Relaxed crystal structures

Ti16Ni8P12O (Amm2), no spin, relaxed in r2SCAN:
{"group": "Amm2", "cell": {"a": 10.647, "b": 7.024, "c": 12.835}, "sites": [["Ti", "2a", 0, 0, 0.992], ["Ti", "2a", 0, 0, 0.5049], ["Ti", "2b", 0.5, 0, 0.2488], ["Ti", "2b", 0.5, 0, 0.7489], ["Ti", "4d", 0, 0.2664, 0.1719], ["Ti", "4e", 0.5, 0.2499, 0.4219], ["Ti", "4c", 0.1952, 0, 0.1901], ["Ti", "4c", 0.2079, 0, 0.691], ["Ti", "4c", 0.2961, 0, 0.4394], ["Ti", "4c", 0.2941, 0, 0.9419], ["Ni", "8f", 0.1264, 0.2526, 0.3565], ["Ni", "8f", 0.3742, 0.2473, 0.1083], ["P", "2a", 0, 0, 0.3252], ["P", "2a", 0, 0, 0.8044], ["P", "2b", 0.5, 0, 0.0539], ["P", "2b", 0.5, 0, 0.5553], ["P", "8f", 0.175, 0.2576, 0.0384], ["P", "8f", 0.3303, 0.2489, 0.2902], ["O", "2a", 0, 0, 0.1393]]}

Ti4Ni2P3 (Amm2), relaxed in PBEsol:
{"group": "Amm2", "cell": {"a": 3.435, "b": 10.703, "c": 6.274}, "sites": [["Ti", "2a", 0, 0, 0], ["Ti", "2b", 0.5, 0, 0.3427], ["Ti", "4d", 0, 0.2049, 0.381], ["Ni", "4e", 0.5, 0.1268, 0.7153], ["P", "2a", 0, 0, 0.6101], ["P", "4e", 0.5, 0.1695, 0.0822]]}
